Relaxed surfaces of RuOs (P-6m2)

Miller indices refer to the conventional cell with roughly a = 2.7 Å, c = 4.3 Å. A slab's termination, or an adsorbate's site, needn't be the most stable one. Unless it was free, the lattice is the bulk crystal's, which may come from another functional.

A (0001) slab with Ru beyond the crystal's formula (Os3Ru4), relaxed in r2SCAN:
7
Lattice="2.7196 0 0 -1.3598 2.3552 0 0 0 27.3024" pbc="T T F"
Ru 0 0 7.288
Os 0 1.57 9.343
Ru 0 0 11.493
Os 0 1.57 13.651
Ru 0 0 15.809
Os 0 1.57 17.959
Ru 0 0 20.014

A (0001) slab with Ru3 beyond the crystal's formula (Os2Ru5), relaxed in r2SCAN:
7
Lattice="2.7196 0 0 -1.3598 2.3552 0 0 0 27.3024" pbc="T T F"
Ru 0 1.57 7.307
Ru 0 0 9.352
Os 0 1.57 11.493
Ru 0 0 13.651
Os 0 1.57 15.81
Ru 0 0 17.95
Ru 0 1.57 19.996

A (0001) slab with Os2 beyond the crystal's formula (Os8Ru6), relaxed in r2SCAN:
14
Lattice="2.7196 0 0 0 4.7104 0 0 0 27.3024" pbc="T T F"
Os 0 0.011 7.284
Ru 1.36 2.346 7.262
Os 0 1.576 9.34
Os 1.36 3.921 9.345
Ru 0 0.005 11.492
Ru 1.36 2.352 11.491
Os 0 1.57 13.651
Os 1.36 3.925 13.651
Ru 0 0.005 15.811
Ru 1.36 2.352 15.811
Os 0 1.576 17.962
Os 1.36 3.921 17.957
Os 0 0.011 20.019
Ru 1.36 2.346 20.041
